Relaxed structures: PbTiO3/CaHfO3 on LaAl0.25Sc0.75O3(001)

Each layer is strained to the substrate's lattice, and an alloy is one ordered cell. In a superlattice, the layers' middles were held while the interfaces relaxed.

Bulk CaHfO3, strained in its (001) plane, started from a⁻a⁻c⁺ tilts (CaHfO3), relaxed in r2SCAN:
{"group": "Pnma", "cell": {"a": 5.64, "b": 7.975, "c": 5.64}, "sites": [["Ca", "4c", 0.045, 0.75, 0.4898], ["Hf", "4a", 0, 0, 0], ["O", "4c", 0.0371, 0.25, 0.1026], ["O", "8d", 0.2003, 0.0543, 0.7]]}

Bulk CaHfO3, strained in its (001) plane, started from a⁻a⁻c⁻ tilts (CaHfO3), relaxed in r2SCAN:
{"group": "C2/c", "cell": {"a": 9.832, "b": 5.64, "c": 5.64, "beta": 124.82}, "sites": [["Ca", "4e", 0, 0.2436, 0.25], ["Hf", "4c", 0.25, 0.25, 0], ["O", "4e", 0, 0.1648, 0.75], ["O", "8f", 0.2091, 0.4436, 0.2656]]}

A superlattice of the two layers (11 Ca, 11 Hf, 72 O, 13 Pb and 13 Ti atoms), relaxed in r2SCAN:
120
Lattice="5.64 0 0 0 5.64 0 0 0 47.2077" pbc="T T T"
Hf -0.001 5.574 0.096
Ti 2.759 2.743 0.152
O 4.013 1.314 0.418
O 4.357 4.056 0.435
O 0.528 0.207 2.046
Ca 5.586 2.586 1.95
O 2.315 2.969 1.996
Ca 2.838 5.377 1.952
O 3.91 1.082 3.581
O 4.533 3.909 3.578
Hf 2.835 2.804 4.015
Hf 5.615 5.635 4.021
O 1.132 1.668 4.444
O 1.68 4.482 4.413
Ca 2.75 0.247 5.975
O 3.409 2.601 5.988
Ca 0.064 3.071 5.983
O 5.045 5.418 5.996
O 1.128 1.69 7.542
O 1.692 4.51 7.542
Hf 0 0 7.975
Hf 2.82 2.82 7.975
O 3.948 1.13 8.408
O 4.512 3.95 8.408
O 0.579 0.209 9.968
Ca 5.583 2.566 9.968
O 2.241 3.029 9.968
Ca 2.877 5.386 9.968
O 3.948 1.13 11.529
O 4.512 3.95 11.529
Hf 0 0 11.962
Hf 2.82 2.82 11.962
O 1.128 1.69 12.395
O 1.692 4.51 12.395
Ca 2.763 0.254 13.956
O 3.399 2.611 13.956
Ca 0.057 3.074 13.956
O 5.061 5.431 13.956
O 1.129 1.683 15.484
O 1.681 4.508 15.522
Hf 5.629 0.011 15.94
Hf 2.813 2.816 15.939
O 3.935 1.127 16.371
O 4.5 3.957 16.391
O 0.56 0.256 17.924
O 2.231 2.986 17.923
Ca 5.552 2.594 17.976
Ca 2.858 5.371 17.95
O 3.952 1.18 19.511
O 4.463 4.005 19.53
Hf 5.639 0.007 19.888
Hf 2.753 2.793 19.905
O 1.75 4.603 20.089
O 1.006 1.813 20.343
O 3.201 2.929 21.963
O 5.468 5.432 21.966
Pb 2.72 5.601 21.989
Ca 5.552 2.914 22.149
O 1.431 1.497 23.656
O 1.511 4.252 23.739
Ti 2.717 2.812 23.835
Ti 5.499 0.008 23.863
O 4.331 1.447 23.921
O 4.339 4.225 24.06
O 0.239 0.038 25.825
O 2.838 2.785 25.814
Pb 5.39 2.812 25.831
Pb 2.607 5.593 25.863
O 4.316 1.418 27.706
O 4.323 4.223 27.67
Ti 5.506 0.005 27.752
Ti 2.69 2.805 27.763
O 1.516 4.244 27.821
O 1.504 1.397 27.872
O 3.015 2.829 29.712
Pb 5.491 2.832 29.718
Pb 2.631 5.637 29.734
O 5.613 5.62 29.707
O 1.41 1.41 31.541
O 1.41 4.23 31.541
Ti 0 0 31.652
Ti 2.82 2.82 31.652
O 4.23 1.41 31.763
O 4.23 4.23 31.763
O 0.146 0 33.597
Pb 2.839 0.001 33.597
O 2.674 2.82 33.597
Pb 5.621 2.821 33.597
O 4.23 1.41 35.43
O 4.23 4.23 35.43
Ti 0 0 35.541
Ti 2.82 2.82 35.541
O 1.41 1.41 35.652
O 1.41 4.23 35.652
O 5.494 0 37.486
Pb 0.019 2.819 37.486
O 2.966 2.82 37.486
Pb 2.801 5.639 37.486
O 1.402 1.498 39.324
O 1.418 4.319 39.323
Ti 2.834 2.695 39.437
Ti 5.63 5.518 39.419
O 4.234 1.478 39.519
O 4.231 4.3 39.518
O 0.139 0.129 41.373
Pb 0.032 2.577 41.359
O 2.686 2.954 41.376
Pb 2.8 5.383 41.364
O 4.251 1.511 43.203
O 4.226 4.325 43.213
Ti 5.621 5.515 43.306
O 1.4 1.529 43.422
Ti 2.845 2.684 43.362
O 1.425 4.345 43.435
O 5.467 0.149 45.238
Pb 0.009 2.635 45.202
Pb 2.785 5.405 45.226
O 3.017 2.932 45.287
O 1.229 1.7 47.092
O 1.667 4.443 47.108
